Relaxed structures: Pmmn CrSBr(001) on C2/m Al2O3(100)

4 cells of CrSBr(001) on 4 of Al2O3(100), with [110] along [010]; the film is strained by +0.7% and −3.4% in the plane and +1.5% along its normal. The learned potential PET-MAD placed the film on the substrate, for up to three pairs of terminations. DFT then relaxed up to 6 Å on each side of the interface, with the rest of the substrate held and the rest of the film rigid, and the same atoms of each slab alone.

The interface (64 Al, 24 Br, 24 Cr, 96 O and 24 S atoms), relaxed in r2SCAN+rVV10:
232
Lattice="-5.8057 0 0 -2.9028 -11.2194 0 0 0 60.48" pbc="T T F"
O -7.257 -10.081 7.279
O -4.354 -10.081 7.279
O -7.258 -6.909 7.304
O -4.355 -6.909 7.304
O -4.354 -4.471 7.279
O -1.451 -4.471 7.279
O -4.355 -1.299 7.304
O -1.452 -1.299 7.304
Al -5.805 -5.686 7.537
Al -2.902 -5.686 7.537
Al -5.805 -0.076 7.537
Al -2.902 -0.076 7.537
Al -7.256 -8.501 8.117
Al -4.354 -8.501 8.117
Al -4.353 -2.891 8.117
Al -1.451 -2.891 8.117
O -5.805 -8.517 9.132
O -2.902 -8.517 9.132
O -5.805 -2.907 9.132
O -2.902 -2.907 9.132
O -5.805 -5.661 9.356
O -2.902 -5.661 9.356
O -5.805 -0.051 9.356
O -2.902 -0.051 9.356
Al -7.256 -5.697 10.323
Al -4.354 -5.697 10.323
Al -4.354 -0.087 10.323
Al -1.451 -0.087 10.323
Al -5.805 -8.421 11.014
Al -2.902 -8.421 11.014
Al -5.805 -2.812 11.014
Al -2.902 -2.812 11.014
O -7.256 -7.254 11.107
O -4.354 -7.254 11.107
O -4.354 -1.645 11.107
O -1.451 -1.645 11.107
O -7.256 -9.765 11.212
O -4.353 -9.765 11.212
O -4.353 -4.156 11.212
O -1.451 -4.156 11.212
O -5.806 -8.584 12.96
O -2.903 -8.584 12.96
O -5.806 -2.974 12.96
O -2.903 -2.974 12.96
O -5.806 -11.114 13.088
O -2.903 -11.114 13.088
Al -7.257 -9.935 13.13
Al -4.354 -9.935 13.13
O -5.806 -5.504 13.088
O -2.903 -5.504 13.088
Al -4.354 -4.326 13.13
Al -1.451 -4.326 13.13
Al -5.806 -7.057 13.898
Al -2.903 -7.057 13.898
Al -5.806 -1.448 13.898
Al -2.903 -1.448 13.898
O -7.257 -7.107 14.88
O -4.354 -7.107 14.88
O -4.354 -1.497 14.88
O -1.451 -1.497 14.88
O -7.257 -9.813 14.989
O -4.354 -9.813 14.989
O -4.354 -4.204 14.989
O -1.451 -4.204 14.989
Al -5.806 -9.863 15.97
Al -2.903 -9.863 15.97
Al -5.806 -4.253 15.97
Al -2.903 -4.253 15.97
Al -7.257 -6.985 16.738
Al -4.354 -6.985 16.738
Al -4.354 -1.375 16.738
Al -1.451 -1.375 16.738
O -5.806 -5.807 16.78
O -2.903 -5.807 16.78
O -5.806 -0.197 16.78
O -2.903 -0.197 16.78
O -5.806 -8.336 16.908
O -2.903 -8.336 16.908
O -5.806 -2.727 16.908
O -2.903 -2.727 16.908
O -7.257 -7.159 18.662
O -4.354 -7.159 18.662
O -4.354 -1.549 18.662
O -1.451 -1.549 18.662
O -7.257 -9.688 18.79
O -4.354 -9.688 18.79
Al -5.806 -8.51 18.832
Al -2.903 -8.51 18.832
O -4.354 -4.079 18.79
O -1.451 -4.079 18.79
Al -5.806 -2.901 18.832
Al -2.903 -2.901 18.832
Al -7.257 -5.632 19.6
Al -4.354 -5.632 19.6
Al -4.354 -0.022 19.6
Al -1.451 -0.022 19.6
O -5.806 -5.681 20.582
O -2.903 -5.681 20.582
O -5.806 -0.072 20.582
O -2.903 -0.072 20.582
O -5.806 -8.388 20.69
O -2.903 -8.388 20.69
O -5.806 -2.779 20.69
O -2.903 -2.779 20.69
Al -7.257 -8.438 21.672
Al -4.354 -8.438 21.672
Al -4.354 -2.828 21.672
Al -1.451 -2.828 21.672
Al -5.806 -11.169 22.44
Al -2.903 -11.169 22.44
Al -5.806 -5.559 22.44
Al -2.903 -5.559 22.44
O -7.257 -9.991 22.482
O -4.354 -9.991 22.482
O -4.354 -4.381 22.482
O -1.451 -4.381 22.482
O -7.257 -6.911 22.61
O -4.354 -6.911 22.61
O -4.354 -1.302 22.61
O -1.451 -1.302 22.61
O -5.806 -5.733 24.366
O -2.902 -5.733 24.367
O -5.804 -0.123 24.365
O -2.902 -0.123 24.366
O -5.804 -8.244 24.481
O -2.901 -8.243 24.481
O -5.806 -2.634 24.479
O -2.902 -2.634 24.481
Al -7.256 -7.076 24.558
Al -4.353 -7.076 24.558
Al -4.354 -1.467 24.557
Al -1.451 -1.466 24.557
Al -5.803 -9.802 25.26
Al -2.898 -9.802 25.258
Al -5.808 -4.192 25.258
Al -2.903 -4.192 25.26
O -7.254 -9.837 26.23
O -4.35 -9.838 26.225
O -4.357 -4.229 26.225
O -1.452 -4.229 26.23
O -7.256 -6.98 26.443
O -4.353 -6.979 26.441
O -4.355 -1.371 26.44
O -1.449 -1.371 26.44
Al -2.902 -1.389 27.45
Al -5.803 -6.996 27.455
Al -2.902 -7 27.455
Al -5.805 -1.388 27.453
Al -4.349 -9.814 28.042
Al -4.357 -4.203 28.042
Al -7.252 -9.811 28.051
Al -1.453 -4.205 28.051
O -5.8 -11.033 28.287
O -2.898 -11.032 28.296
O -5.797 -8.584 28.269
O -2.9 -8.586 28.272
O -5.806 -5.421 28.297
O -2.908 -5.424 28.294
O -5.807 -2.976 28.271
O -2.907 -2.976 28.263
Br -6.508 -9.807 31.369
Br -4.323 -7 31.358
Br -2.139 -4.189 31.368
Br -5.775 -1.389 31.371
Cr -7.593 -11.211 33.149
Cr -5.411 -8.395 33.142
Cr -3.235 -5.603 33.142
Cr -1.052 -2.787 33.148
S -3.599 -9.803 33.608
S -7.226 -6.999 33.609
S -5.047 -4.195 33.608
S -2.871 -1.389 33.609
S -6.5 -9.802 34.759
S -4.323 -6.999 34.76
S -2.146 -4.196 34.758
S -5.774 -1.389 34.768
Cr -4.688 -11.205 35.222
Cr -2.509 -8.402 35.222
Cr -6.137 -5.596 35.222
Cr -3.958 -2.793 35.222
Br -3.597 -9.804 36.995
Br -7.226 -6.999 36.995
Br -5.049 -4.194 36.995
Br -2.872 -1.389 36.995
Br -6.5 -9.804 39.432
Br -4.323 -6.999 39.432
Br -2.146 -4.194 39.432
Br -5.774 -1.389 39.432
Cr -7.589 -11.206 41.235
Cr -5.412 -8.401 41.235
Cr -3.234 -5.596 41.235
Cr -1.057 -2.792 41.235
S -3.597 -9.804 41.645
S -7.226 -6.999 41.645
S -5.049 -4.194 41.645
S -2.872 -1.389 41.645
S -6.5 -9.804 42.871
S -4.323 -6.999 42.871
S -2.146 -4.194 42.871
S -5.774 -1.389 42.871
Cr -4.686 -11.206 43.281
Cr -2.509 -8.401 43.281
Cr -6.137 -5.596 43.281
Cr -3.96 -2.792 43.281
Br -3.597 -9.804 45.085
Br -7.226 -6.999 45.085
Br -5.049 -4.194 45.085
Br -2.872 -1.389 45.085
Br -6.5 -9.804 47.522
Br -4.323 -6.999 47.522
Br -2.146 -4.194 47.522
Br -5.774 -1.389 47.522
Cr -7.589 -11.206 49.325
Cr -5.412 -8.401 49.325
Cr -3.234 -5.596 49.325
Cr -1.057 -2.792 49.325
S -3.597 -9.804 49.735
S -7.226 -6.999 49.735
S -5.049 -4.194 49.735
S -2.872 -1.389 49.735
S -6.5 -9.804 50.961
S -4.323 -6.999 50.961
S -2.146 -4.194 50.961
S -5.774 -1.389 50.961
Cr -4.686 -11.206 51.371
Cr -2.509 -8.401 51.371
Cr -6.137 -5.596 51.371
Cr -3.96 -2.792 51.371
Br -3.597 -9.804 53.174
Br -7.226 -6.999 53.174
Br -5.049 -4.194 53.174
Br -2.872 -1.389 53.174

The strained slab of Pmmn CrSBr(001) alone (24 Br, 24 Cr and 24 S atoms), relaxed in r2SCAN+rVV10:
72
Lattice="-5.8057 0 0 -2.9028 -11.2194 0 0 0 35.84" pbc="T T F"
Br -6.501 -9.804 7.023
Br -4.323 -6.999 7.023
Br -2.147 -4.194 7.023
Br -5.775 -1.389 7.023
Cr -7.589 -11.207 8.8
Cr -5.412 -8.402 8.8
Cr -3.235 -5.597 8.8
Cr -1.057 -2.792 8.8
S -3.597 -9.804 9.266
S -7.226 -6.999 9.266
S -5.049 -4.194 9.266
S -2.872 -1.389 9.266
S -6.5 -9.804 10.415
S -4.323 -6.999 10.415
S -2.146 -4.194 10.415
S -5.774 -1.39 10.415
Cr -4.686 -11.206 10.88
Cr -2.509 -8.402 10.88
Cr -6.137 -5.597 10.88
Cr -3.96 -2.792 10.88
Br -3.597 -9.804 12.657
Br -7.226 -6.999 12.657
Br -5.049 -4.194 12.657
Br -2.872 -1.389 12.657
Br -6.5 -9.804 15.094
Br -4.323 -6.999 15.094
Br -2.146 -4.194 15.094
Br -5.774 -1.389 15.094
Cr -7.589 -11.206 16.897
Cr -5.412 -8.401 16.897
Cr -3.234 -5.596 16.897
Cr -1.057 -2.792 16.897
S -3.597 -9.804 17.307
S -7.226 -6.999 17.307
S -5.049 -4.194 17.307
S -2.872 -1.389 17.307
S -6.5 -9.804 18.533
S -4.323 -6.999 18.533
S -2.146 -4.194 18.533
S -5.774 -1.389 18.533
Cr -4.686 -11.206 18.943
Cr -2.509 -8.401 18.943
Cr -6.137 -5.596 18.943
Cr -3.96 -2.792 18.943
Br -3.597 -9.804 20.746
Br -7.226 -6.999 20.746
Br -5.049 -4.194 20.746
Br -2.872 -1.389 20.746
Br -6.5 -9.804 23.184
Br -4.323 -6.999 23.184
Br -2.146 -4.194 23.184
Br -5.774 -1.389 23.184
Cr -7.589 -11.206 24.987
Cr -5.412 -8.401 24.987
Cr -3.234 -5.596 24.987
Cr -1.057 -2.792 24.987
S -3.597 -9.804 25.397
S -7.226 -6.999 25.397
S -5.049 -4.194 25.397
S -2.872 -1.389 25.397
S -6.5 -9.804 26.623
S -4.323 -6.999 26.623
S -2.146 -4.194 26.623
S -5.774 -1.389 26.623
Cr -4.686 -11.206 27.033
Cr -2.509 -8.401 27.033
Cr -6.137 -5.596 27.033
Cr -3.96 -2.792 27.033
Br -3.597 -9.804 28.836
Br -7.226 -6.999 28.836
Br -5.049 -4.194 28.836
Br -2.872 -1.389 28.836
